Relaxed structures: Fm-3m Al(111) on Pm-3m TmIn3(111)

16 cells of Al(111) on 3 of TmIn3(111), with [1-10] along [1-21]; the film is strained by −0.9% and −0.9% in the plane and +0.9% along its normal. The learned potential PET-MAD placed the film on the substrate, for up to three pairs of terminations. DFT then relaxed up to 6 Å on each side of the interface, with the rest of the substrate held and the rest of the film rigid, and the same atoms of each slab alone.

The interface (Al96In45Tm15), relaxed in r2SCAN+rVV10:
156
Lattice="0 11.1557 0 -9.6611 -5.5778 0 0 0 38.4" pbc="T T F"
In -8.038 -4.637 6.686
In -6.439 -1.885 6.689
In -8.066 0.94 6.688
In -4.817 0.941 6.686
In -1.625 0.94 6.688
In -9.659 3.693 6.689
In -3.218 3.693 6.689
In -4.845 6.518 6.688
In -1.597 6.519 6.686
Tm -3.222 -1.858 6.902
Tm -6.442 3.72 6.902
Tm -0.001 3.72 6.902
In -8.032 -2.8 9.449
In -4.854 -2.801 9.449
In -3.222 0.028 9.445
In -8.074 2.777 9.449
In -4.811 2.777 9.449
In -1.634 2.777 9.449
In -6.443 5.606 9.445
In -0.002 5.606 9.445
In -1.591 8.355 9.449
Tm -6.44 -0.002 9.531
Tm -3.22 5.576 9.531
Tm 0 11.154 9.531
Tm -6.441 -3.719 12.133
In -8.051 -0.93 12.133
In -4.83 -0.93 12.133
In -1.61 -0.93 12.133
In -6.441 1.859 12.133
Tm -3.22 1.859 12.133
In 0 1.859 12.133
In -8.051 4.648 12.133
In -4.83 4.648 12.133
In -1.61 4.648 12.133
In -3.22 7.437 12.133
Tm 0 7.437 12.133
In -6.431 -1.857 14.742
In -8.035 0.925 14.749
In -4.834 0.93 14.736
In -3.215 3.719 14.727
In -4.822 6.512 14.74
In -1.596 6.508 14.721
Tm -9.646 -1.886 14.786
In -1.597 0.923 14.795
In -9.65 3.729 14.793
Tm -6.444 3.728 14.777
In -8.051 6.501 14.801
Tm -3.189 9.307 14.782
In -4.843 -2.787 17.335
In -9.651 0.023 17.331
In -4.807 2.784 17.326
Tm -3.207 5.586 17.317
Tm -6.434 0.007 17.383
In -8.008 -2.764 17.5
In -3.256 0.013 17.471
Tm -0.025 0.004 17.474
In -8.011 2.768 17.485
In -1.617 2.831 17.459
In -6.404 5.591 17.474
In -1.601 8.342 17.457
Al -4.719 0.033 20.032
Al -7.127 1.441 20.048
Al -2.258 1.401 20.002
Al -9.549 2.86 20.03
Al -2.276 4.212 19.981
Al -4.739 5.616 20.002
Al -7.164 6.982 20.048
Al -2.285 6.984 19.993
Al -9.546 -2.795 20.077
Al -7.119 -1.381 20.066
Al -9.514 0.022 20.117
Al -4.698 2.838 20.108
Al -7.161 4.229 20.072
Al -4.704 8.388 20.126
Al -2.268 9.814 20.06
Al -9.542 5.609 20.364
Al -6.309 -2.739 22.412
Al -3.9 -1.353 22.397
Al -8.718 -1.348 22.411
Al -6.31 0.042 22.423
Al -8.72 1.433 22.403
Al -3.904 1.427 22.393
Al -6.307 2.825 22.403
Al -1.485 2.825 22.375
Al -3.893 4.226 22.373
Al -6.315 5.618 22.387
Al -1.486 5.612 22.37
Al -3.887 7.003 22.379
Al -1.479 8.406 22.383
Al -8.707 -4.113 22.46
Al -1.519 0.042 22.457
Al -8.712 4.187 22.462
Al -7.912 -2.734 24.728
Al -5.497 -1.34 24.728
Al -7.912 0.054 24.728
Al -3.081 0.054 24.728
Al -5.497 1.449 24.728
Al -0.666 1.449 24.728
Al -7.912 2.843 24.728
Al -3.081 2.843 24.728
Al -5.497 4.238 24.728
Al -0.666 4.238 24.728
Al -7.912 5.632 24.728
Al -3.081 5.632 24.728
Al -5.497 7.027 24.728
Al -0.666 7.027 24.728
Al -3.081 8.421 24.728
Al -0.666 9.816 24.728
Al -9.522 -2.734 27.044
Al -7.107 -1.34 27.044
Al -9.522 0.054 27.044
Al -4.691 0.054 27.044
Al -7.107 1.449 27.044
Al -2.276 1.449 27.044
Al -9.522 2.843 27.044
Al -4.691 2.843 27.044
Al -7.107 4.238 27.044
Al -2.276 4.238 27.044
Al -9.522 5.632 27.044
Al -4.691 5.632 27.044
Al -7.107 7.027 27.044
Al -2.276 7.027 27.044
Al -4.691 8.421 27.044
Al -2.276 9.816 27.044
Al -8.715 -4.131 29.354
Al -6.3 -2.736 29.354
Al -8.715 -1.342 29.354
Al -3.884 -1.342 29.354
Al -6.3 0.053 29.354
Al -1.469 0.053 29.354
Al -8.715 1.447 29.354
Al -3.884 1.447 29.354
Al -6.3 2.842 29.354
Al -1.469 2.842 29.354
Al -8.715 4.236 29.354
Al -3.884 4.236 29.354
Al -6.3 5.631 29.354
Al -1.469 5.631 29.354
Al -3.884 7.025 29.354
Al -1.469 8.419 29.354
Al -7.914 -2.733 31.684
Al -5.499 -1.338 31.684
Al -7.914 0.056 31.684
Al -3.083 0.056 31.684
Al -5.499 1.451 31.684
Al -0.668 1.451 31.684
Al -7.914 2.845 31.684
Al -3.083 2.845 31.684
Al -5.499 4.24 31.684
Al -0.668 4.24 31.684
Al -7.914 5.634 31.684
Al -3.083 5.634 31.684
Al -5.499 7.029 31.684
Al -0.668 7.029 31.684
Al -3.083 8.423 31.684
Al -0.668 9.818 31.684

The strained slab of Fm-3m Al(111) alone (Al96), relaxed in r2SCAN+rVV10:
96
Lattice="0 11.1557 0 -9.6611 -5.5778 0 0 0 25.6" pbc="T T F"
Al -9.514 -2.755 7.002
Al -7.098 -1.361 7.002
Al -9.514 0.034 7.002
Al -4.683 0.034 7.002
Al -7.098 1.428 7.002
Al -2.268 1.428 7.002
Al -9.514 2.823 7.002
Al -4.683 2.823 7.002
Al -7.098 4.217 7.002
Al -2.268 4.217 7.002
Al -9.514 5.611 7.002
Al -4.683 5.611 7.002
Al -7.098 7.006 7.002
Al -2.268 7.006 7.002
Al -4.683 8.4 7.002
Al -2.268 9.795 7.002
Al -8.71 -4.143 9.332
Al -6.294 -2.749 9.332
Al -8.71 -1.354 9.332
Al -3.879 -1.354 9.332
Al -6.294 0.04 9.332
Al -1.464 0.04 9.332
Al -8.71 1.435 9.332
Al -3.879 1.435 9.332
Al -6.294 2.829 9.332
Al -1.464 2.829 9.332
Al -8.71 4.224 9.332
Al -3.879 4.224 9.332
Al -6.294 5.618 9.332
Al -1.464 5.618 9.332
Al -3.879 7.013 9.332
Al -1.464 8.407 9.332
Al -7.91 -2.744 11.642
Al -5.494 -1.35 11.642
Al -7.91 0.044 11.642
Al -3.079 0.044 11.642
Al -5.494 1.439 11.642
Al -0.664 1.439 11.642
Al -7.91 2.833 11.642
Al -3.079 2.833 11.642
Al -5.494 4.228 11.642
Al -0.664 4.228 11.642
Al -7.91 5.622 11.642
Al -3.079 5.622 11.642
Al -5.494 7.017 11.642
Al -0.664 7.017 11.642
Al -3.079 8.411 11.642
Al -0.664 9.806 11.642
Al -9.52 -2.744 13.958
Al -7.104 -1.35 13.958
Al -9.52 0.044 13.958
Al -4.689 0.044 13.958
Al -7.104 1.439 13.958
Al -2.274 1.439 13.958
Al -9.52 2.833 13.958
Al -4.689 2.833 13.958
Al -7.104 4.228 13.958
Al -2.274 4.228 13.958
Al -9.52 5.622 13.958
Al -4.689 5.622 13.958
Al -7.104 7.017 13.958
Al -2.274 7.017 13.958
Al -4.689 8.411 13.958
Al -2.274 9.806 13.958
Al -8.713 -4.141 16.268
Al -6.297 -2.746 16.268
Al -8.713 -1.352 16.268
Al -3.882 -1.352 16.268
Al -6.297 0.043 16.268
Al -1.467 0.043 16.268
Al -8.713 1.437 16.268
Al -3.882 1.437 16.268
Al -6.297 2.832 16.268
Al -1.467 2.832 16.268
Al -8.713 4.226 16.268
Al -3.882 4.226 16.268
Al -6.297 5.621 16.268
Al -1.467 5.621 16.268
Al -3.882 7.015 16.268
Al -1.467 8.41 16.268
Al -7.912 -2.743 18.598
Al -5.496 -1.348 18.598
Al -7.912 0.046 18.598
Al -3.081 0.046 18.598
Al -5.496 1.441 18.598
Al -0.666 1.441 18.598
Al -7.912 2.835 18.598
Al -3.081 2.835 18.598
Al -5.496 4.23 18.598
Al -0.666 4.23 18.598
Al -7.912 5.624 18.598
Al -3.081 5.624 18.598
Al -5.496 7.019 18.598
Al -0.666 7.019 18.598
Al -3.081 8.413 18.598
Al -0.666 9.807 18.598
